Relaxed point defects in SiGe5Nb12Te24 (P-1)

Each is one defect in a periodic cell, named by the atoms that it adds and removes. Nearby atoms may have rearranged, and its site needn't be the most stable one. Unless it was free, the lattice is the bulk crystal's, which may come from another functional.

One Ge vacancy (Ge9Nb24Si2Te48, charge -4), relaxed in r2SCAN+rVV10:
83
Lattice="-5.7004 -10.0666 0.0029 -9.3713 10.0507 0.0024 3.6965 -1.362 -14.676" pbc="T T T"
Si -2.015 -11.41 -14.668
Te -6.144 0.034 -14.305
Te 1.382 0.074 -14.259
Nb -3.658 -3.83 -13.487
Te -2.534 0.696 -13.458
Nb -5.488 6.164 -13.519
Te -10.11 0.709 -13.423
Te -5.123 -6.363 -13.268
Te -7.113 3.667 -13.15
Nb -3.124 -8.152 -12.474
Te -1.707 -5.745 -12.48
Nb -4.941 1.91 -12.524
Te -3.455 4.334 -12.295
Te -6.062 -3.332 -12.154
Te 1.467 -3.313 -12.155
Nb -2.717 -10.973 -11.977
Nb -4.549 -0.908 -11.975
Te -9.937 -2.66 -11.296
Te -2.388 -2.662 -11.284
Te -6.964 0.282 -11.067
Te 0.564 0.281 -11.039
Nb -4.033 -5.117 -10.937
Nb -5.877 4.944 -10.931
Te -10.853 0.932 -10.185
Te -3.314 0.952 -10.218
Ge -3.835 -7.62 -9.815
Ge -4.758 -2.616 -9.788
Ge -5.676 2.422 -9.8
Ge -6.6 7.453 -9.778
Te -6.209 -6.155 -9.384
Te -8.045 3.894 -9.379
Nb -3.641 -10.173 -8.642
Nb -5.48 -0.094 -8.646
Te -2.538 -5.48 -8.53
Te -4.381 4.567 -8.523
Te -7.118 -2.56 -8.249
Te 0.408 -2.558 -8.238
Nb -4.968 -4.32 -7.585
Nb -6.8 5.74 -7.604
Te -11.007 -1.909 -7.375
Te -3.48 -1.898 -7.392
Te -7.897 0.523 -7.3
Te -0.352 0.529 -7.287
Nb -4.564 -7.116 -7.09
Nb -6.405 2.939 -7.073
Te -11.786 1.173 -6.425
Te -4.241 1.188 -6.44
Te -8.824 4.112 -6.153
Te -6.994 -5.956 -6.146
Nb -5.892 -1.263 -6.035
Nb -7.723 8.774 -6.03
Te -3.324 -5.28 -5.29
Te -5.161 4.786 -5.297
Ge -4.774 -8.82 -4.887
Ge -5.699 -3.815 -4.861
Ge -6.605 1.227 -4.898
Ge -7.53 6.259 -4.877
Te -8.051 -2.317 -4.49
Te -0.519 -2.321 -4.462
Nb -5.5 -6.319 -3.738
Nb -7.329 3.736 -3.745
Te -11.941 -1.67 -3.607
Te -4.398 -1.649 -3.641
Te -8.97 1.274 -3.379
Te -1.445 1.293 -3.395
Nb -6.817 -0.463 -2.699
Nb -8.655 9.589 -2.702
Te -12.842 1.947 -2.519
Te -5.301 1.944 -2.524
Te -9.752 4.346 -2.384
Te -7.827 -5.692 -2.194
Nb -6.41 -3.284 -2.202
Nb -8.265 6.771 -2.153
Te -6.093 5.013 -1.527
Te -4.411 -5.072 -1.407
Te -8.796 -2.095 -1.251
Nb -5.875 -7.606 -1.189
Te -1.301 -2.065 -1.222
Nb -7.718 2.517 -1.158
Te -12.762 -1.421 -0.37
Te -5.215 -1.443 -0.42
Si -7.519 -0.026 -0.007
Ge -8.452 5.021 -0.001

One Ge vacancy (Ge9Nb24Si2Te48, charge -3, atomic moments summing to 0.8 μB), relaxed in r2SCAN+rVV10:
83
Lattice="-5.7004 -10.0666 0.0029 -9.3713 10.0507 0.0024 3.6965 -1.362 -14.676" pbc="T T T"
Si -2.013 -11.397 -14.671
Te -6.141 0.036 -14.297
Te 1.386 0.101 -14.278
Nb -3.656 -3.859 -13.485
Te -2.54 0.693 -13.457
Nb -5.485 6.168 -13.52
Te -10.112 0.738 -13.441
Te -5.156 -6.358 -13.247
Te -7.11 3.67 -13.154
Nb -3.127 -8.127 -12.474
Nb -4.941 1.908 -12.516
Te -1.69 -5.732 -12.446
Te -3.456 4.338 -12.297
Te 1.468 -3.305 -12.164
Te -6.063 -3.328 -12.146
Nb -2.719 -10.961 -11.985
Nb -4.55 -0.909 -11.977
Te -9.939 -2.655 -11.298
Te -2.394 -2.661 -11.281
Te -6.963 0.277 -11.06
Te 0.567 0.279 -11.043
Nb -4.037 -5.119 -10.93
Nb -5.881 4.955 -10.932
Te -10.858 0.928 -10.188
Te -3.318 0.947 -10.21
Ge -3.839 -7.621 -9.812
Ge -4.757 -2.618 -9.783
Ge -5.676 2.422 -9.801
Ge -6.604 7.461 -9.787
Te -6.209 -6.155 -9.381
Te -8.041 3.899 -9.384
Nb -3.644 -10.169 -8.645
Nb -5.479 -0.098 -8.644
Te -2.542 -5.484 -8.528
Te -4.387 4.571 -8.531
Te -7.118 -2.556 -8.249
Te 0.412 -2.56 -8.244
Nb -4.968 -4.321 -7.585
Nb -6.802 5.738 -7.599
Te -11.013 -1.912 -7.385
Te -3.476 -1.896 -7.393
Te -7.892 0.526 -7.29
Te -0.357 0.527 -7.286
Nb -4.567 -7.115 -7.09
Nb -6.403 2.942 -7.077
Te -11.788 1.17 -6.424
Te -4.246 1.19 -6.434
Te -6.993 -5.951 -6.146
Te -8.818 4.108 -6.144
Nb -5.889 -1.268 -6.031
Nb -7.726 8.778 -6.033
Te -3.326 -5.28 -5.294
Te -5.165 4.781 -5.293
Ge -4.776 -8.819 -4.893
Ge -5.696 -3.815 -4.863
Ge -6.602 1.219 -4.89
Ge -7.53 6.259 -4.876
Te -8.047 -2.312 -4.485
Te -0.516 -2.315 -4.469
Nb -5.497 -6.318 -3.746
Nb -7.324 3.725 -3.745
Te -11.944 -1.664 -3.615
Te -4.4 -1.648 -3.636
Te -8.967 1.268 -3.374
Te -1.44 1.292 -3.399
Nb -6.814 -0.475 -2.691
Nb -8.656 9.589 -2.7
Te -12.841 1.941 -2.528
Te -5.3 1.936 -2.516
Te -9.749 4.342 -2.379
Te -7.843 -5.703 -2.228
Nb -6.407 -3.309 -2.201
Nb -8.265 6.772 -2.161
Te -6.095 5.01 -1.523
Te -4.377 -5.078 -1.431
Nb -5.877 -7.578 -1.192
Te -8.792 -2.123 -1.232
Te -1.294 -2.062 -1.221
Nb -7.719 2.513 -1.156
Te -5.218 -1.47 -0.402
Te -12.764 -1.422 -0.378
Si -7.52 -0.04 -0.005
Ge -8.451 5.021 -0.001

One Nb vacancy (Ge10Nb23Si2Te48, charge -1), relaxed in r2SCAN+rVV10:
83
Lattice="-5.7004 -10.0666 0.0029 -9.3713 10.0507 0.0024 3.6965 -1.362 -14.676" pbc="T T T"
Si -3.837 -1.373 -14.66
Ge -2.932 -6.508 -14.547
Te 1.398 -0.089 -14.346
Te -6.148 0.038 -14.284
Nb -5.477 6.174 -13.552
Nb -3.662 -3.874 -13.492
Te -10.008 0.552 -13.491
Te -2.547 0.701 -13.443
Te -5.21 -6.337 -13.171
Te -7.114 3.694 -13.141
Nb -4.95 1.923 -12.504
Te -1.685 -5.696 -12.341
Te -3.461 4.355 -12.292
Te 1.51 -3.234 -12.183
Te -6.067 -3.29 -12.133
Nb -2.742 -10.794 -11.987
Nb -4.56 -0.885 -11.956
Te -9.979 -2.598 -11.345
Te -2.41 -2.634 -11.284
Te -6.973 0.305 -11.044
Te 0.533 0.292 -11.021
Nb -4.052 -5.113 -10.889
Nb -5.876 4.99 -10.933
Te -10.838 0.956 -10.151
Te -3.322 0.968 -10.194
Ge -3.801 -7.656 -9.94
Ge -4.761 -2.6 -9.766
Ge -5.676 2.445 -9.795
Ge -6.601 7.503 -9.801
Te -8.038 3.922 -9.39
Te -6.203 -6.147 -9.341
Nb -3.635 -10.166 -8.669
Nb -5.485 -0.087 -8.636
Te -2.567 -5.489 -8.492
Te -4.382 4.59 -8.535
Te 0.417 -2.565 -8.25
Te -7.123 -2.55 -8.242
Nb -4.971 -4.311 -7.576
Nb -6.8 5.745 -7.595
Te -11.007 -1.915 -7.386
Te -3.48 -1.89 -7.379
Te -7.903 0.53 -7.282
Te -0.354 0.532 -7.295
Nb -4.571 -7.113 -7.08
Nb -6.404 2.943 -7.085
Te -11.789 1.178 -6.428
Te -4.251 1.192 -6.423
Te -8.821 4.101 -6.152
Te -6.985 -5.95 -6.133
Nb -5.895 -1.268 -6.023
Nb -7.721 8.771 -6.044
Te -3.342 -5.287 -5.279
Te -5.166 4.769 -5.295
Ge -4.771 -8.848 -4.905
Ge -5.7 -3.804 -4.869
Ge -6.61 1.223 -4.894
Ge -7.529 6.244 -4.894
Te -8.054 -2.33 -4.472
Te -0.513 -2.338 -4.496
Nb -7.328 3.71 -3.751
Nb -5.503 -6.33 -3.722
Te -11.933 -1.688 -3.635
Te -4.408 -1.664 -3.618
Te -8.97 1.255 -3.362
Te -1.424 1.257 -3.372
Nb -6.819 -0.492 -2.696
Nb -8.65 9.552 -2.706
Te -12.858 1.899 -2.513
Te -5.314 1.915 -2.504
Te -9.748 4.327 -2.386
Te -7.881 -5.724 -2.345
Nb -6.427 -3.307 -2.16
Nb -8.253 6.738 -2.188
Te -4.301 -5.073 -1.507
Te -6.095 4.99 -1.529
Te -1.279 -2.118 -1.261
Te -8.814 -2.085 -1.221
Nb -5.888 -7.608 -1.116
Nb -7.725 2.508 -1.148
Te -12.739 -1.481 -0.416
Te -5.234 -1.444 -0.383
Ge -8.455 5.022 0
Si -9.362 10.039 -0.016

One Nb vacancy (Ge10Nb23Si2Te48, charge -3), relaxed in r2SCAN+rVV10:
83
Lattice="-5.7004 -10.0666 0.0029 -9.3713 10.0507 0.0024 3.6965 -1.362 -14.676" pbc="T T T"
Si -3.833 -1.394 -14.659
Ge -2.92 -6.621 -14.511
Te 1.414 -0.057 -14.332
Te -6.153 0.039 -14.287
Nb -3.655 -3.886 -13.489
Te -10.044 0.576 -13.489
Nb -5.483 6.189 -13.548
Te -2.546 0.704 -13.444
Te -5.217 -6.358 -13.191
Te -7.122 3.7 -13.146
Nb -4.954 1.926 -12.506
Te -1.661 -5.718 -12.354
Te -3.473 4.363 -12.291
Te 1.502 -3.224 -12.18
Te -6.06 -3.314 -12.14
Nb -2.751 -10.79 -11.976
Nb -4.559 -0.888 -11.969
Te -2.407 -2.65 -11.285
Te -9.982 -2.59 -11.339
Te -6.976 0.297 -11.05
Te 0.527 0.286 -10.996
Nb -4.047 -5.121 -10.891
Nb -5.89 4.995 -10.934
Te -3.326 0.964 -10.201
Te -10.842 0.943 -10.125
Ge -3.796 -7.653 -9.953
Ge -4.759 -2.611 -9.781
Ge -5.684 2.44 -9.798
Ge -6.607 7.508 -9.794
Te -6.213 -6.144 -9.355
Te -8.044 3.919 -9.388
Nb -3.638 -10.167 -8.655
Nb -5.485 -0.094 -8.639
Te -2.549 -5.472 -8.505
Te -4.392 4.585 -8.536
Te -7.121 -2.553 -8.243
Te 0.414 -2.566 -8.237
Nb -4.966 -4.31 -7.589
Nb -6.806 5.74 -7.59
Te -11.015 -1.92 -7.372
Te -3.481 -1.891 -7.384
Te -7.899 0.522 -7.277
Te -0.356 0.538 -7.287
Nb -4.561 -7.111 -7.102
Nb -6.408 2.939 -7.081
Te -11.788 1.179 -6.422
Te -4.253 1.188 -6.427
Te -6.981 -5.946 -6.151
Te -8.82 4.096 -6.145
Nb -5.894 -1.272 -6.019
Nb -7.727 8.776 -6.032
Te -3.331 -5.278 -5.3
Te -5.167 4.769 -5.297
Ge -4.771 -8.832 -4.899
Ge -5.693 -3.81 -4.869
Ge -6.604 1.211 -4.883
Ge -7.531 6.248 -4.882
Te -8.048 -2.338 -4.455
Te -0.518 -2.332 -4.481
Nb -5.487 -6.336 -3.757
Nb -7.32 3.706 -3.747
Te -11.939 -1.681 -3.624
Te -4.406 -1.669 -3.608
Te -8.966 1.245 -3.363
Te -1.432 1.266 -3.374
Nb -6.815 -0.498 -2.676
Nb -8.652 9.564 -2.697
Te -12.848 1.911 -2.508
Te -5.307 1.91 -2.496
Te -7.911 -5.713 -2.41
Te -9.742 4.321 -2.386
Nb -6.418 -3.33 -2.154
Nb -8.258 6.744 -2.175
Te -4.251 -5.049 -1.546
Te -6.096 4.987 -1.522
Te -1.282 -2.103 -1.253
Nb -5.888 -7.525 -1.18
Te -8.819 -2.097 -1.209
Nb -7.726 2.502 -1.147
Te -12.745 -1.468 -0.407
Te -5.224 -1.446 -0.367
Si -5.699 -10.025 -0.025
Ge -8.462 5.028 0.003

One Nb vacancy (Ge10Nb23Si2Te48, charge -2, atomic moments summing to 0.8 μB), relaxed in r2SCAN+rVV10:
83
Lattice="-5.7004 -10.0666 0.0029 -9.3713 10.0507 0.0024 3.6965 -1.362 -14.676" pbc="T T T"
Si -3.836 -1.382 -14.658
Ge -2.925 -6.568 -14.535
Te 1.406 -0.08 -14.336
Te -6.151 0.04 -14.284
Nb -5.48 6.18 -13.551
Nb -3.66 -3.877 -13.489
Te -10.028 0.562 -13.485
Te -2.546 0.704 -13.442
Te -5.209 -6.346 -13.183
Te -7.117 3.696 -13.145
Nb -4.951 1.925 -12.504
Te -1.676 -5.706 -12.354
Te -3.465 4.359 -12.292
Te 1.508 -3.231 -12.181
Te -6.065 -3.303 -12.133
Nb -2.748 -10.79 -11.975
Nb -4.56 -0.885 -11.962
Te -9.98 -2.594 -11.343
Te -2.409 -2.642 -11.281
Te -6.975 0.303 -11.046
Te 0.527 0.288 -11
Nb -4.05 -5.115 -10.888
Nb -5.882 4.993 -10.934
Te -3.323 0.966 -10.196
Te -10.839 0.947 -10.128
Ge -3.797 -7.655 -9.95
Ge -4.762 -2.604 -9.772
Ge -5.679 2.443 -9.796
Ge -6.603 7.505 -9.795
Te -8.041 3.921 -9.389
Te -6.209 -6.148 -9.35
Nb -3.638 -10.166 -8.659
Nb -5.486 -0.089 -8.636
Te -2.557 -5.48 -8.498
Te -4.387 4.588 -8.534
Te -7.123 -2.551 -8.242
Te 0.416 -2.566 -8.244
Nb -4.969 -4.31 -7.584
Nb -6.803 5.743 -7.592
Te -11.01 -1.917 -7.38
Te -3.481 -1.89 -7.38
Te -7.901 0.526 -7.278
Te -0.356 0.534 -7.291
Nb -4.567 -7.112 -7.091
Nb -6.406 2.942 -7.082
Te -11.788 1.18 -6.425
Te -4.251 1.191 -6.424
Te -6.983 -5.947 -6.145
Te -8.821 4.099 -6.148
Nb -5.895 -1.269 -6.02
Nb -7.723 8.773 -6.039
Te -3.338 -5.281 -5.293
Te -5.167 4.769 -5.294
Ge -4.772 -8.84 -4.903
Ge -5.699 -3.805 -4.87
Ge -6.606 1.217 -4.888
Ge -7.531 6.245 -4.887
Te -8.053 -2.331 -4.465
Te -0.515 -2.334 -4.49
Nb -5.495 -6.33 -3.742
Nb -7.325 3.707 -3.749
Te -11.935 -1.685 -3.63
Te -4.406 -1.666 -3.613
Te -8.968 1.249 -3.362
Te -1.429 1.257 -3.379
Nb -6.816 -0.495 -2.686
Nb -8.651 9.557 -2.701
Te -12.85 1.903 -2.516
Te -5.311 1.913 -2.499
Te -7.89 -5.718 -2.382
Te -9.745 4.324 -2.386
Nb -6.424 -3.316 -2.16
Nb -8.255 6.741 -2.182
Te -4.283 -5.062 -1.532
Te -6.095 4.989 -1.529
Te -1.281 -2.112 -1.257
Nb -5.887 -7.574 -1.15
Te -8.818 -2.089 -1.215
Nb -7.725 2.505 -1.147
Te -12.741 -1.475 -0.411
Te -5.229 -1.444 -0.374
Si -5.694 -10.055 -0.019
Ge -8.456 5.024 0.001

One Si vacancy (Ge10Nb24SiTe48, charge -4), relaxed in r2SCAN+rVV10:
83
Lattice="-5.7004 -10.0666 0.0029 -9.3713 10.0507 0.0024 3.6965 -1.362 -14.676" pbc="T T T"
Ge -2.913 -6.418 -14.666
Te -6.158 0.035 -14.292
Te 1.493 -0.008 -14.286
Nb -3.644 -3.897 -13.516
Te -10.169 0.564 -13.493
Te -2.546 0.69 -13.453
Nb -5.468 6.103 -13.534
Te -5.283 -6.385 -13.148
Te -7.118 3.634 -13.143
Nb -3.113 -8.13 -12.507
Nb -4.953 1.902 -12.499
Te -1.611 -5.716 -12.283
Te -3.458 4.302 -12.276
Te -6.069 -3.314 -12.17
Te 1.509 -3.316 -12.209
Nb -4.562 -0.904 -11.978
Nb -2.753 -10.923 -11.902
Te -9.951 -2.681 -11.347
Te -2.399 -2.643 -11.301
Te -6.982 0.27 -11.058
Te 0.55 0.317 -11.063
Nb -4.045 -5.1 -10.925
Nb -5.887 4.94 -10.919
Te -3.317 0.939 -10.203
Te -10.845 0.967 -10.209
Ge -3.835 -7.64 -9.798
Ge -4.769 -2.606 -9.788
Ge -5.685 2.415 -9.797
Ge -6.602 7.457 -9.802
Te -6.201 -6.147 -9.371
Te -8.044 3.897 -9.372
Nb -3.649 -10.14 -8.645
Nb -5.485 -0.097 -8.644
Te -2.557 -5.481 -8.525
Te -4.393 4.562 -8.526
Te 0.414 -2.553 -8.252
Te -7.128 -2.558 -8.25
Nb -4.964 -4.308 -7.6
Nb -6.804 5.743 -7.597
Te -11.014 -1.91 -7.395
Te -3.473 -1.888 -7.395
Te -7.901 0.51 -7.277
Te -0.36 0.533 -7.278
Nb -4.569 -7.12 -7.075
Nb -6.41 2.931 -7.072
Te -11.788 1.176 -6.42
Te -4.247 1.181 -6.422
Te -6.981 -5.939 -6.146
Te -8.817 4.104 -6.148
Nb -5.889 -1.28 -6.028
Nb -7.724 8.764 -6.028
Te -3.329 -5.273 -5.301
Te -5.173 4.771 -5.301
Ge -4.772 -8.834 -4.87
Ge -5.689 -3.791 -4.875
Ge -6.606 1.229 -4.884
Ge -7.54 6.263 -4.874
Te -8.056 -2.316 -4.47
Te -0.528 -2.343 -4.464
Nb -5.486 -6.316 -3.753
Nb -7.329 3.723 -3.748
Te -11.924 -1.694 -3.61
Te -4.392 -1.646 -3.615
Te -8.975 1.266 -3.371
Te -1.423 1.304 -3.327
Nb -8.621 9.547 -2.771
Nb -6.812 -0.473 -2.695
Te -12.883 1.939 -2.464
Te -5.306 1.937 -2.502
Te -7.916 -5.679 -2.397
Te -9.764 4.339 -2.388
Nb -6.42 -3.278 -2.173
Nb -8.261 6.753 -2.166
Te -4.256 -5.011 -1.53
Te -6.091 5.008 -1.525
Te -8.829 -2.067 -1.22
Te -1.206 -1.941 -1.18
Nb -7.73 2.52 -1.156
Nb -5.906 -7.48 -1.139
Te -12.867 -1.368 -0.386
Te -5.215 -1.411 -0.381
Si -7.535 -0.007 0.002
Ge -8.461 5.041 -0.006

One interstitial Ge atom (Ge11Nb24Si2Te48, charge +4), relaxed in r2SCAN+rVV10:
85
Lattice="-5.7004 -10.0666 0.0029 -9.3713 10.0507 0.0024 3.6965 -1.362 -14.676" pbc="T T T"
Si -3.83 -1.3 -14.643
Ge -1.762 -6.853 -14.332
Te 1.393 0.044 -14.283
Te -6.164 0.05 -14.279
Te -10.026 0.584 -13.455
Nb -5.481 6.157 -13.527
Nb -3.655 -3.755 -13.433
Te -2.551 0.715 -13.426
Te -7.121 3.675 -13.149
Te -5.432 -6.558 -12.933
Nb -4.967 1.92 -12.491
Nb -3.101 -8.154 -12.416
Te -3.481 4.333 -12.278
Te 1.491 -3.278 -12.168
Te -1.543 -5.538 -12.137
Te -6.104 -3.285 -12.139
Nb -2.705 -10.949 -11.962
Nb -4.576 -0.888 -11.955
Te -9.934 -2.657 -11.309
Te -2.4 -2.562 -11.214
Te -6.99 0.302 -11.041
Te 0.578 0.274 -11.025
Nb -4.072 -5.049 -10.904
Nb -5.891 4.955 -10.926
Te -10.817 0.958 -10.186
Te -3.345 0.966 -10.177
Ge -5.695 2.439 -9.778
Ge -6.581 7.449 -9.77
Ge -3.805 -7.625 -9.738
Ge -4.816 -2.564 -9.743
Te -6.214 -6.148 -9.37
Te -8.045 3.913 -9.37
Nb -3.613 -10.164 -8.634
Nb -5.511 -0.087 -8.629
Te -2.551 -5.442 -8.521
Te -4.389 4.565 -8.531
Te 0.427 -2.552 -8.257
Te -7.157 -2.567 -8.244
Nb -4.984 -4.311 -7.59
Nb -6.795 5.743 -7.594
Te -10.983 -1.916 -7.389
Te -3.502 -1.893 -7.373
Te -7.93 0.528 -7.276
Te -0.341 0.52 -7.297
Nb -4.56 -7.128 -7.076
Nb -6.416 2.936 -7.074
Te -11.759 1.179 -6.42
Te -4.268 1.178 -6.413
Te -6.993 -5.996 -6.145
Te -8.824 4.114 -6.14
Nb -5.93 -1.275 -6.033
Nb -7.702 8.766 -6.039
Te -3.329 -5.29 -5.297
Te -5.166 4.767 -5.298
Ge -4.728 -8.875 -4.924
Ge -5.738 -3.813 -4.927
Ge -6.632 1.229 -4.897
Ge -7.517 6.239 -4.891
Te -8.097 -2.345 -4.478
Te -0.497 -2.339 -4.495
Nb -5.472 -6.39 -3.763
Nb -7.322 3.724 -3.743
Te -11.924 -1.691 -3.624
Te -4.42 -1.646 -3.644
Te -1.442 1.19 -3.458
Te -8.979 1.269 -3.357
Nb -6.838 -0.489 -2.705
Nb -8.637 9.566 -2.713
Te -7.998 -5.893 -2.523
Te -12.811 1.897 -2.526
Te -5.333 1.905 -2.503
Te -9.732 4.344 -2.391
Nb -6.442 -3.283 -2.248
Nb -8.246 6.758 -2.178
Te -4.108 -4.875 -1.743
Te -6.092 5.003 -1.519
Nb -5.888 -7.687 -1.236
Te -1.292 -2.089 -1.245
Te -8.882 -1.981 -1.208
Nb -7.733 2.521 -1.141
Te -12.749 -1.44 -0.387
Te -5.234 -1.414 -0.386
Ge -7.721 -4.615 -0.313
Ge -8.455 5.019 0.003
Si -9.386 9.975 -0.028

One interstitial Ge atom (Ge11Nb24Si2Te48, charge -2), relaxed in r2SCAN+rVV10:
85
Lattice="-5.7004 -10.0666 0.0029 -9.3713 10.0507 0.0024 3.6965 -1.362 -14.676" pbc="T T T"
Si -3.828 -1.349 -14.652
Si -11.36 -1.376 -14.641
Ge -4.668 3.728 -14.547
Te 1.341 -0.04 -14.299
Te -6.058 0.187 -14.189
Te -8.388 3.433 -14.203
Nb -3.702 -3.909 -13.539
Te -10.135 0.732 -13.485
Te -2.392 0.614 -13.44
Nb -5.266 6.222 -13.446
Te -5.347 -6.395 -13.187
Ge -6.467 3.755 -12.762
Nb -3.19 -8.182 -12.54
Nb -4.66 1.926 -12.398
Te -1.738 -5.76 -12.29
Te -6.079 -3.231 -12.163
Te -3.211 4.411 -12.211
Te 1.646 -3.461 -12.147
Nb -2.724 -10.986 -11.98
Nb -4.467 -0.894 -11.941
Te -2.399 -2.733 -11.305
Te -9.828 -2.511 -11.251
Te 0.547 0.184 -11.061
Te -6.833 0.415 -11.017
Nb -4.148 -5.125 -10.947
Nb -5.615 5.033 -10.77
Te -10.909 0.975 -10.229
Te -3.156 0.852 -10.103
Ge -3.934 -7.668 -9.841
Ge -4.776 -2.607 -9.779
Ge -6.523 7.472 -9.756
Ge -5.431 2.481 -9.715
Te -6.304 -6.176 -9.437
Te -7.844 3.914 -9.358
Nb -3.67 -10.171 -8.642
Te -2.643 -5.532 -8.555
Nb -5.411 -0.087 -8.613
Te -4.23 4.645 -8.367
Te -7.156 -2.499 -8.291
Te 0.475 -2.606 -8.234
Nb -5.073 -4.347 -7.64
Nb -6.699 5.767 -7.535
Te -3.514 -1.981 -7.345
Te -10.991 -1.829 -7.345
Te -0.413 0.446 -7.31
Te -7.839 0.599 -7.304
Nb -4.687 -7.155 -7.13
Nb -6.291 2.972 -7.02
Te -11.865 1.213 -6.432
Te -7.122 -6.003 -6.251
Te -4.2 1.133 -6.349
Te -8.739 4.136 -6.119
Nb -5.933 -1.281 -6.034
Nb -7.734 8.783 -6.011
Te -3.495 -5.314 -5.343
Te -5.091 4.808 -5.21
Ge -4.872 -8.871 -4.919
Ge -5.882 -3.839 -4.944
Ge -6.589 1.246 -4.869
Ge -7.468 6.276 -4.826
Te -8.168 -2.242 -4.517
Te -0.487 -2.368 -4.414
Nb -5.701 -6.407 -3.876
Nb -7.249 3.763 -3.7
Te -4.494 -1.738 -3.637
Te -11.926 -1.586 -3.616
Te -1.521 1.171 -3.366
Te -8.954 1.356 -3.324
Nb -6.866 -0.468 -2.698
Nb -8.658 9.586 -2.671
Te -12.947 1.98 -2.552
Te -5.278 1.888 -2.494
Te -8.066 -5.75 -2.429
Te -9.648 4.388 -2.289
Nb -6.618 -3.281 -2.231
Nb -8.164 6.803 -2.111
Te -4.519 -5.032 -1.861
Te -6.024 5.022 -1.479
Nb -6.003 -7.559 -1.194
Te -8.923 -1.991 -1.21
Te -1.199 -2.134 -1.128
Nb -7.639 2.546 -1.101
Te -5.271 -1.507 -0.427
Te -12.668 -1.312 -0.396
Ge -6.729 -5.066 -0.051

One interstitial Ge atom (Ge11Nb24Si2Te48, charge -1, atomic moments summing to 0.7 μB), loosely relaxed in r2SCAN+rVV10:
85
Lattice="-5.7004 -10.0666 0.0029 -9.3713 10.0507 0.0024 3.6965 -1.362 -14.676" pbc="T T T"
Si -3.828 -1.355 -14.655
Si 3.682 -1.373 -14.669
Ge -4.659 3.713 -14.581
Te 1.354 -0.01 -14.294
Te -6.075 0.148 -14.212
Te -8.426 3.199 -14.108
Nb -3.67 -3.9 -13.525
Nb -5.313 6.227 -13.453
Te -2.409 0.627 -13.445
Te -10.149 0.652 -13.444
Te -5.319 -6.387 -13.177
Ge -6.477 3.785 -12.818
Nb -3.169 -8.171 -12.52
Nb -4.697 1.92 -12.433
Te -1.713 -5.742 -12.256
Te -6.064 -3.246 -12.162
Te -3.251 4.407 -12.222
Te 1.595 -3.421 -12.148
Nb -2.736 -10.981 -11.963
Nb -4.478 -0.891 -11.95
Te -2.39 -2.698 -11.298
Te -9.851 -2.533 -11.251
Te 0.547 0.234 -11.048
Te -6.863 0.393 -11.034
Nb -4.114 -5.111 -10.931
Nb -5.67 5.042 -10.791
Te -10.889 0.973 -10.205
Te -3.196 0.884 -10.12
Ge -3.898 -7.649 -9.817
Ge -4.77 -2.597 -9.776
Ge -5.497 2.474 -9.741
Ge -6.549 7.474 -9.746
Te -6.264 -6.166 -9.409
Te -7.9 3.92 -9.387
Nb -3.655 -10.164 -8.636
Nb -5.436 -0.083 -8.624
Te -2.602 -5.506 -8.545
Te -4.272 4.617 -8.39
Te -7.143 -2.517 -8.283
Te 0.449 -2.585 -8.241
Nb -5.026 -4.327 -7.625
Nb -6.743 5.756 -7.556
Te -3.498 -1.94 -7.358
Te -11.002 -1.86 -7.35
Te -0.385 0.484 -7.297
Te -7.872 0.577 -7.31
Nb -4.632 -7.133 -7.107
Nb -6.347 2.962 -7.043
Te -11.829 1.201 -6.421
Te -4.231 1.158 -6.37
Te -7.073 -5.981 -6.222
Te -8.786 4.123 -6.137
Nb -5.928 -1.272 -6.037
Nb -7.735 8.783 -6.015
Te -3.43 -5.29 -5.335
Te -5.135 4.792 -5.236
Ge -4.831 -8.858 -4.911
Ge -5.826 -3.821 -4.934
Ge -6.611 1.241 -4.88
Ge -7.507 6.263 -4.851
Te -8.134 -2.268 -4.499
Te -0.505 -2.355 -4.439
Nb -5.622 -6.381 -3.85
Nb -7.298 3.749 -3.716
Te -4.467 -1.7 -3.639
Te -11.933 -1.632 -3.616
Te -1.484 1.215 -3.366
Te -8.97 1.321 -3.323
Nb -6.852 -0.466 -2.694
Nb -8.659 9.578 -2.684
Te -5.293 1.907 -2.51
Te -12.912 1.958 -2.521
Te -8.01 -5.736 -2.411
Te -9.685 4.371 -2.309
Nb -6.556 -3.273 -2.212
Nb -8.199 6.782 -2.133
Te -4.443 -5.003 -1.825
Te -6.04 5.017 -1.509
Nb -5.957 -7.548 -1.175
Te -1.228 -2.124 -1.153
Te -8.892 -2.016 -1.205
Nb -7.662 2.538 -1.11
Te -5.247 -1.478 -0.412
Te -12.698 -1.342 -0.403
Ge -6.695 -5.055 -0.03
